Relaxed surfaces of SeSbLi5 (P63/mmc)

Miller indices refer to the conventional cell with roughly a = 4.5 Å, c = 15.3 Å. A slab's termination, or an adsorbate's site, needn't be the most stable one. Unless it was free, the lattice is the bulk crystal's, which may come from another functional.

A (0001) slab (10 Li, 2 Sb and 2 Se atoms), relaxed in r2SCAN with the first 6 atoms held:
14
Lattice="4.5243 0 0 -2.2622 3.9182 0 0 0 27.8875" pbc="T T F"
Sb 2.262 1.306 11.82
Li 0 2.612 11.82
Li 0 0 13.132
Li 2.262 1.306 14.755
Se 0 0 15.627
Li 0 2.612 16.499
Li 0 2.612 7.461
Se 0 0 7.981
Li 2.262 1.306 8.917
Li 0 0 10.491
Li 0 0 18.107
Li 2.262 1.306 19.401
Sb 0 2.612 19.476
Li 0 0 20.672

A (10-10) slab (30 Li, 6 Sb and 6 Se atoms), relaxed in r2SCAN:
42
Lattice="4.5243 0 0 0 15.2303 0 0 0 27.3406" pbc="T T F"
Li 2.262 11.423 7.12
Sb 0 11.423 8.46
Li 0 8.606 8.937
Li 0 14.24 8.937
Li 2.262 2.379 9.795
Li 2.262 5.237 9.795
Li 2.262 10.15 9.832
Li 2.262 12.696 9.832
Se 2.262 7.684 9.951
Se 2.262 15.161 9.951
Sb 0 3.808 10.755
Li 0 11.423 11.132
Li 0 0.877 11.161
Li 0 6.738 11.161
Li 2.262 3.808 12.209
Li 2.262 8.51 12.428
Li 2.262 14.336 12.428
Sb 2.262 11.423 12.488
Li 0 2.498 13.591
Li 0 5.117 13.591
Se 0 0 13.67
Se 0 7.615 13.67
Li 0 10.113 13.75
Li 0 12.732 13.75
Li 2.262 0.895 14.912
Sb 2.262 3.808 14.852
Li 2.262 6.72 14.912
Li 2.262 11.423 15.132
Li 0 3.808 16.208
Li 0 8.492 16.179
Li 0 14.353 16.179
Sb 0 11.423 16.586
Se 2.262 0.069 17.39
Se 2.262 7.546 17.39
Li 2.262 2.535 17.508
Li 2.262 5.08 17.508
Li 2.262 9.994 17.545
Li 2.262 12.852 17.545
Li 0 0.991 18.404
Li 0 6.624 18.404
Sb 0 3.808 18.881
Li 2.262 3.808 20.22

A (21-30) slab (70 Li, 14 Sb and 14 Se atoms), relaxed in r2SCAN:
98
Lattice="11.9702 0 0 0 15.2303 0 0 0 25.1402" pbc="T T F"
Li 2.65 11.423 7.094
Sb 5.212 11.423 7.609
Li 5.189 8.565 8.053
Li 5.189 14.28 8.053
Li 7.565 2.413 8.196
Li 7.565 5.203 8.196
Li 7.489 10.022 8.261
Li 7.489 12.824 8.261
Sb 10.051 3.808 8.386
Se 7.576 7.623 8.448
Se 7.576 15.223 8.448
Li 10.422 11.423 8.496
Li 9.88 1.007 8.841
Li 0.619 3.808 8.822
Li 9.88 6.608 8.841
Sb 0.942 11.423 9.157
Li 1.078 8.625 9.519
Li 1.078 14.22 9.519
Li 3.511 10.16 9.68
Li 3.511 12.685 9.68
Li 3.534 2.367 9.786
Li 3.534 5.249 9.786
Se 3.438 7.678 9.836
Se 3.438 15.168 9.836
Sb 5.856 3.808 9.984
Li 5.986 0.846 10.242
Li 5.986 6.769 10.242
Li 5.987 11.423 10.156
Li 8.466 3.808 10.487
Sb 8.631 11.423 10.499
Li 8.477 8.504 10.657
Li 8.477 14.342 10.657
Se 11.152 0 11.044
Li 11.04 2.516 10.95
Li 11.04 5.099 10.95
Se 11.152 7.616 11.044
Li 11.106 10.103 11.054
Li 11.106 12.742 11.054
Sb 1.669 3.808 11.352
Li 1.716 0.894 11.638
Li 1.716 6.722 11.638
Li 1.734 11.423 11.703
Li 4.246 3.808 12.1
Li 4.271 8.52 12.148
Li 4.271 14.325 12.148
Sb 4.322 11.423 12.185
Li 6.844 2.489 12.51
Li 6.844 5.126 12.51
Se 6.84 0 12.57
Se 6.84 7.615 12.57
Li 6.837 10.104 12.631
Li 6.837 12.741 12.631
Li 9.409 0.905 12.993
Sb 9.358 3.808 12.955
Li 9.409 6.71 12.993
Li 9.435 11.423 13.04
Li 11.946 3.808 13.437
Li 11.964 8.509 13.502
Li 11.964 14.337 13.502
Sb 0.041 11.423 13.788
Se 2.528 0 14.096
Li 2.574 2.488 14.086
Li 2.574 5.127 14.086
Se 2.528 7.615 14.096
Li 2.641 10.131 14.19
Li 2.641 12.715 14.19
Li 5.203 0.889 14.483
Li 5.203 6.726 14.483
Sb 5.049 3.808 14.642
Li 5.215 11.423 14.653
Li 7.694 8.461 14.898
Li 7.694 14.384 14.898
Li 7.694 3.808 14.985
Sb 7.824 11.423 15.157
Se 10.242 0.063 15.305
Se 10.242 7.553 15.305
Li 10.146 9.982 15.354
Li 10.146 12.864 15.354
Li 10.169 2.545 15.46
Li 10.169 5.07 15.46
Li 0.632 1.01 15.621
Li 0.632 6.605 15.621
Sb 0.768 3.808 15.983
Li 3.8 8.623 16.299
Li 1.091 11.423 16.318
Li 3.8 14.223 16.299
Li 3.258 3.808 16.644
Se 6.104 0.008 16.692
Se 6.104 7.607 16.692
Sb 3.63 11.423 16.755
Li 6.191 2.407 16.879
Li 6.191 5.208 16.879
Li 6.115 10.028 16.945
Li 6.115 12.818 16.945
Li 8.491 0.95 17.088
Li 8.491 6.665 17.088
Sb 8.468 3.808 17.531
Li 11.03 3.808 18.046

A (10-11) slab (60 Li, 12 Sb and 12 Se atoms), relaxed in r2SCAN:
84
Lattice="9.0486 0 0 2.2622 15.7263 0 0 0 25.6639" pbc="T T F"
Li 4.454 12.076 7.444
Li 9.164 12.21 7.477
Se 11.259 15.488 7.496
Li 9.012 2.184 7.57
Li 4.526 2.441 7.782
Li 2.271 8.471 8.437
Li 6.79 8.535 8.401
Li 9.038 4.995 8.48
Li 4.526 5.063 8.534
Sb 6.807 11.419 8.645
Sb 2.27 11.24 8.725
Li 1.786 0.468 8.907
Li 7.226 0.476 8.973
Sb 2.27 3.359 9.014
Sb 6.762 3.366 9.04
Se 9.036 7.344 9.239
Se 4.544 7.373 9.252
Li 2.273 13.969 9.394
Li 9.04 9.83 9.541
Li 4.549 9.83 9.594
Li 6.798 13.871 9.932
Li 2.255 6.172 10.187
Li 6.789 6.202 10.172
Li 9.047 2.896 10.396
Li 4.45 12.255 10.366
Li 9.148 12.254 10.422
Li 4.511 3.009 10.489
Se 4.572 14.697 10.991
Se 8.996 14.692 11.047
Li 6.808 10.69 11.231
Li 2.259 10.49 11.255
Li 2.302 1.416 11.573
Li 6.735 1.4 11.642
Li 4.529 7.585 11.843
Li 9.049 7.593 11.838
Li 2.239 3.981 12.139
Li 6.801 3.994 12.073
Li 2.274 15.243 12.357
Li 6.77 15.3 12.475
Sb 4.544 10.383 12.597
Sb 9.047 10.412 12.653
Se 2.258 6.403 12.829
Se 6.79 6.395 12.835
Sb 9.051 2.385 13.011
Sb 4.505 2.415 13.067
Li 4.541 13.224 13.189
Li 9.037 13.28 13.307
Li 6.81 8.816 13.525
Li 2.248 8.803 13.591
Li 4.52 5.213 13.82
Li 9.048 5.205 13.826
Li 2.313 11.398 14.021
Li 6.747 11.381 14.091
Li 2.241 2.108 14.433
Li 6.789 2.308 14.409
Se 2.315 13.832 14.617
Se 6.738 13.827 14.673
Li 8.949 0.544 15.242
Li 4.537 9.789 15.175
Li 4.599 0.543 15.298
Li 9.05 9.901 15.268
Li 2.26 6.595 15.491
Li 6.793 6.626 15.477
Li 4.513 14.653 15.732
Li 4.499 2.968 16.07
Li 9.057 2.968 16.123
Li 9.038 14.555 16.269
Se 4.505 5.424 16.412
Se 9.061 5.453 16.425
Sb 2.286 9.431 16.624
Sb 6.778 9.439 16.65
Li 1.823 12.322 16.69
Li 7.263 12.329 16.756
Sb 6.778 1.558 16.939
Sb 2.242 1.378 17.019
Li 4.523 7.735 17.13
Li 6.777 4.326 17.226
Li 9.059 7.803 17.184
Li 2.258 4.262 17.263
Li 4.523 10.357 17.882
Li 9.085 10.614 18.094
Li 8.933 0.587 18.186
Li 4.595 0.721 18.22
Se 9.101 13.036 18.168
